Relaxed structures: Fm-3m SrF2(110) on Aea2 Si2CN4(100)

4 cells of SrF2(110) on 3 of Si2CN4(100), with [1-12] along [011]; the film is strained by +4.5% and +2.6% in the plane and −3.0% along its normal. The learned potential PET-MAD placed the film on the substrate, for up to three pairs of terminations. DFT then relaxed up to 6 Å on each side of the interface, with the rest of the substrate held and the rest of the film rigid, and the same atoms of each slab alone.

The interface (21 C, 72 F, 84 N, 42 Si and 36 Sr atoms), relaxed in r2SCAN+rVV10:
255
Lattice="-2.4176 6.9684 0 -12.0878 -6.9684 0 0 0 50.4" pbc="T T F"
N -12.821 -4.288 7.461
N -7.986 -4.288 7.461
N -5.568 2.68 7.461
N -12.24 -1.544 7.947
N -7.405 -1.544 7.947
C -12.375 -0.365 7.917
C -7.54 -0.365 7.917
C -2.705 -0.365 7.917
N -12.619 0.836 7.886
N -7.784 0.836 7.886
N -2.949 0.836 7.886
N -4.987 5.425 7.947
Si -9.476 -4.636 7.954
Si -7.058 2.332 7.954
Si -2.223 2.332 7.954
Si -12.109 -3.179 8.477
Si -7.274 -3.179 8.477
Si -4.857 3.79 8.477
N -10.425 -3.472 8.753
N -8.007 3.497 8.753
N -3.172 3.497 8.753
N -12.825 -3.228 10.092
N -7.99 -3.228 10.092
N -5.573 3.741 10.092
Si -9.669 -2.867 10.211
Si -7.252 4.102 10.211
Si -2.417 4.102 10.211
N -9.941 -1.205 10.394
N -5.106 -1.205 10.394
N -2.688 5.763 10.394
C -9.887 -0.038 10.694
C -5.052 -0.038 10.694
C -0.217 -0.038 10.694
N -12.316 -5.837 10.98
N -9.898 1.131 10.98
N -5.063 1.131 10.98
Si -12.084 -4.181 11.319
Si -9.666 2.788 11.319
Si -4.831 2.788 11.319
N -10.416 -3.779 11.479
N -7.999 3.19 11.479
N -3.163 3.19 11.479
N -12.825 -3.801 12.83
N -7.989 -3.801 12.83
N -5.572 3.167 12.83
Si -9.665 -4.153 12.985
Si -7.247 2.816 12.985
Si -2.412 2.816 12.985
N -12.362 1.196 13.369
N -7.527 1.196 13.369
N -2.692 1.196 13.369
C -12.33 0 13.51
C -7.495 0 13.51
C -2.66 0 13.51
N -12.362 -1.196 13.651
N -7.527 -1.196 13.651
N -2.692 -1.196 13.651
Si -12.082 -2.816 14.036
Si -7.247 -2.816 14.036
Si -4.83 4.153 14.036
N -10.407 -3.167 14.19
N -5.572 -3.167 14.19
N -3.154 3.801 14.19
N -12.825 -3.167 15.554
N -7.989 -3.167 15.554
N -5.572 3.801 15.554
Si -9.665 -2.816 15.708
Si -7.247 4.153 15.708
Si -2.412 4.153 15.708
N -9.944 -1.196 16.093
N -5.109 -1.196 16.093
N -2.692 5.772 16.093
C -9.913 0 16.234
C -5.077 0 16.234
C -0.242 0 16.234
N -12.362 -5.772 16.375
N -9.944 1.196 16.375
N -5.109 1.196 16.375
Si -12.082 -4.153 16.759
Si -7.247 -4.153 16.759
Si -4.83 2.816 16.759
N -10.407 -3.801 16.914
N -7.989 3.167 16.914
N -3.154 3.167 16.914
N -12.825 -3.801 18.277
N -7.989 -3.801 18.277
N -5.572 3.167 18.277
Si -9.665 -4.153 18.431
Si -7.247 2.816 18.431
Si -2.412 2.816 18.431
N -12.362 1.196 18.816
N -7.527 1.196 18.816
N -2.692 1.196 18.816
C -12.33 0 18.957
C -7.495 0 18.957
C -2.66 0 18.957
N -12.362 -1.196 19.098
N -7.527 -1.196 19.098
N -2.692 -1.196 19.098
Si -12.082 -2.816 19.483
Si -7.247 -2.816 19.483
Si -4.83 4.153 19.483
N -10.407 -3.167 19.637
N -5.572 -3.167 19.637
N -3.154 3.801 19.637
N -12.831 -3.189 21.004
N -7.998 -3.228 20.968
N -5.565 3.816 21.01
Si -4.812 -2.742 21.131
Si -9.68 -2.895 21.169
Si -2.416 4.179 21.157
N -5.088 -1.095 21.475
N -2.63 5.836 21.465
N -9.939 -1.271 21.631
C -9.834 -0.074 21.715
C -0.302 0.027 21.774
C -5.069 0.076 21.78
N -9.769 1.126 21.817
N -5.116 1.24 22.102
N -0.45 1.183 22.097
Si -9.597 2.769 22.129
Si -12.145 -4.138 22.282
N -10.425 -3.937 22.319
Si -4.841 2.915 22.311
N -7.964 3.246 22.339
N -3.158 3.255 22.414
N -7.989 -3.708 23.597
Si -9.628 -4.24 23.831
N -12.836 -3.59 23.78
N -5.602 3.449 23.795
Si -7.3 3.17 23.964
Si -2.459 3.206 24.028
N -11.918 1.018 24.13
Si -7.165 -2.423 24.32
N -2.781 -0.782 24.42
C -7.675 0.31 24.412
N -7.567 1.494 24.399
N -7.86 -0.912 24.467
C -2.757 0.415 24.535
C -11.994 -0.09 24.588
N -2.815 1.622 24.705
Si -4.776 4.586 24.835
N -5.681 -2.663 24.919
Si -11.841 -2.905 25.017
N -10.306 -3.466 25.109
N -12.095 -1.186 25.126
N -3.159 4.323 25.053
F -5.458 4.328 26.307
F -12.586 -3.3 26.429
Sr -1.989 5.667 27.099
F -6.593 1.208 27.242
Sr -4.323 2.061 27.197
Sr -9.236 -4.34 27.273
F -9 -1.929 27.343
Sr -6.587 -1.257 27.306
F -4.301 -0.341 27.259
F -11.165 -5.88 27.385
F -6.935 -3.723 27.386
F -2.709 3.623 28.094
Sr -12.812 -4.697 28.999
F -12.611 -1.83 28.953
F -0.832 -0.427 28.965
F -10.486 1.269 29.016
Sr -7.914 2.22 29.037
F -5.515 3.137 29.067
F -10.471 -3.699 29.218
F -5.445 -2.167 29.221
Sr -3.134 -1.297 29.151
Sr -10.253 -1.181 29.221
F -7.907 -0.297 29.242
F -3.043 1.217 29.155
F -11.585 -5.643 31
Sr -13.972 -1.24 31.012
F -1.827 3.164 31.04
Sr -9.152 -4.748 31.093
F -6.765 -3.896 31.059
F -9.076 -2.146 31.127
Sr -6.691 -1.24 31.138
F -4.31 -0.362 31.106
F -11.576 -0.328 31.149
F -6.647 1.378 31.095
Sr -4.262 2.258 31.06
F -4.258 4.824 31.102
Sr -12.748 -4.731 33.06
F -10.352 -3.841 33.059
F -12.725 -2.135 33.06
F -5.472 -2.135 33.06
Sr -10.331 -1.246 33.06
Sr -3.078 -1.246 33.06
F -7.934 -0.357 33.059
F -0.682 -0.356 33.059
F -10.307 1.349 33.06
F -3.055 1.349 33.06
Sr -7.913 2.238 33.06
F -5.517 3.128 33.059
F -11.516 -5.62 35.041
Sr -9.122 -4.731 35.041
F -6.726 -3.841 35.04
F -9.099 -2.135 35.041
Sr -13.957 -1.246 35.041
Sr -6.704 -1.246 35.041
F -11.561 -0.357 35.04
F -4.308 -0.356 35.04
F -6.681 1.349 35.041
Sr -4.287 2.238 35.041
F -1.891 3.128 35.04
F -4.263 4.833 35.041
Sr -12.748 -4.731 37.021
F -10.352 -3.841 37.02
F -12.725 -2.135 37.021
F -5.472 -2.135 37.021
Sr -10.331 -1.246 37.021
Sr -3.078 -1.246 37.021
F -7.934 -0.357 37.02
F -0.682 -0.356 37.02
F -10.307 1.349 37.021
F -3.055 1.349 37.021
Sr -7.913 2.238 37.021
F -5.517 3.128 37.02
F -11.516 -5.622 39.012
Sr -9.121 -4.729 38.973
F -6.719 -3.843 39.013
F -9.098 -2.137 39.012
Sr -13.957 -1.245 38.973
Sr -6.704 -1.245 38.973
F -11.555 -0.359 39.013
F -4.302 -0.359 39.013
F -6.681 1.347 39.012
Sr -4.286 2.239 38.973
F -1.884 3.125 39.013
F -4.263 4.831 39.012
F -10.357 -3.838 40.957
F -12.72 -2.139 40.956
F -5.467 -2.139 40.956
F -7.94 -0.354 40.957
F -0.687 -0.354 40.957
F -10.302 1.345 40.956
F -3.049 1.345 40.956
F -5.522 3.13 40.957
Sr -12.749 -4.732 41.06
Sr -10.332 -1.248 41.06
Sr -3.079 -1.248 41.06
Sr -7.914 2.236 41.06
Sr -9.122 -4.734 42.796
Sr -13.957 -1.25 42.796
Sr -6.705 -1.25 42.796
Sr -4.287 2.235 42.796
F -11.429 -5.691 42.923
F -6.81 -3.772 42.923
F -9.011 -2.206 42.923
F -11.645 -0.288 42.923
F -4.393 -0.288 42.923
F -6.594 1.278 42.923
F -1.975 3.197 42.923
F -4.176 4.762 42.923

The strained slab of Fm-3m SrF2(110) alone (72 F and 36 Sr atoms), relaxed in r2SCAN+rVV10:
108
Lattice="-2.4176 6.9684 0 -12.0878 -6.9684 0 0 0 28.8" pbc="T T F"
F -11.436 -5.687 6.517
F -6.818 -3.768 6.518
F -9.02 -2.201 6.518
F -11.655 -0.286 6.517
F -4.404 -0.287 6.517
F -6.602 1.283 6.516
F -1.983 3.198 6.518
F -4.186 4.766 6.516
Sr -9.13 -4.728 6.644
Sr -13.964 -1.248 6.644
Sr -6.711 -1.245 6.644
Sr -4.296 2.238 6.644
Sr -12.756 -4.729 8.38
Sr -10.341 -1.244 8.378
Sr -3.086 -1.245 8.377
Sr -7.922 2.239 8.379
F -10.364 -3.835 8.484
F -12.728 -2.139 8.487
F -5.472 -2.137 8.484
F -7.947 -0.35 8.484
F -0.694 -0.353 8.481
F -10.31 1.347 8.484
F -3.057 1.346 8.484
F -5.529 3.133 8.483
F -11.528 -5.617 10.429
F -6.73 -3.84 10.43
F -9.109 -2.134 10.431
F -11.566 -0.355 10.43
F -4.313 -0.354 10.432
F -6.692 1.351 10.432
F -1.895 3.13 10.431
F -4.274 4.836 10.431
Sr -9.132 -4.729 10.469
Sr -13.967 -1.247 10.47
Sr -6.713 -1.246 10.469
Sr -4.297 2.238 10.469
Sr -12.757 -4.728 12.421
F -10.361 -3.838 12.421
F -12.734 -2.133 12.421
F -5.481 -2.133 12.421
Sr -10.34 -1.244 12.421
Sr -3.087 -1.244 12.421
F -7.944 -0.354 12.421
F -0.691 -0.354 12.421
F -10.316 1.351 12.421
F -3.064 1.351 12.421
Sr -7.922 2.24 12.421
F -5.526 3.13 12.421
F -11.525 -5.617 14.402
Sr -9.131 -4.728 14.402
F -6.735 -3.838 14.401
F -9.108 -2.133 14.402
Sr -13.966 -1.244 14.402
Sr -6.713 -1.244 14.402
F -11.57 -0.354 14.401
F -4.317 -0.354 14.401
F -6.69 1.351 14.402
Sr -4.296 2.24 14.402
F -1.9 3.13 14.401
F -4.272 4.835 14.402
Sr -12.757 -4.728 16.382
F -10.361 -3.838 16.381
F -12.734 -2.133 16.382
F -5.481 -2.133 16.382
Sr -10.34 -1.244 16.382
Sr -3.087 -1.244 16.382
F -7.944 -0.354 16.381
F -0.691 -0.354 16.381
F -10.316 1.351 16.382
F -3.064 1.351 16.382
Sr -7.922 2.24 16.382
F -5.526 3.13 16.381
Sr -9.13 -4.727 18.334
Sr -13.966 -1.243 18.334
Sr -6.713 -1.243 18.334
Sr -4.295 2.241 18.334
F -11.525 -5.619 18.373
F -6.728 -3.841 18.374
F -9.107 -2.135 18.373
F -11.563 -0.357 18.374
F -4.311 -0.357 18.374
F -6.69 1.349 18.373
F -1.893 3.127 18.374
F -4.272 4.833 18.373
F -10.366 -3.836 20.318
F -12.729 -2.137 20.317
F -5.476 -2.137 20.317
F -7.949 -0.352 20.318
F -0.696 -0.352 20.318
F -10.311 1.347 20.317
F -3.058 1.347 20.317
F -5.531 3.133 20.318
Sr -12.758 -4.73 20.421
Sr -10.341 -1.246 20.421
Sr -3.088 -1.246 20.421
Sr -7.923 2.238 20.421
Sr -9.131 -4.731 22.157
Sr -13.966 -1.247 22.157
Sr -6.714 -1.247 22.157
Sr -4.296 2.237 22.157
F -11.438 -5.688 22.285
F -6.819 -3.769 22.284
F -9.02 -2.204 22.285
F -11.654 -0.285 22.284
F -4.402 -0.285 22.284
F -6.603 1.28 22.285
F -1.984 3.199 22.284
F -4.185 4.764 22.285
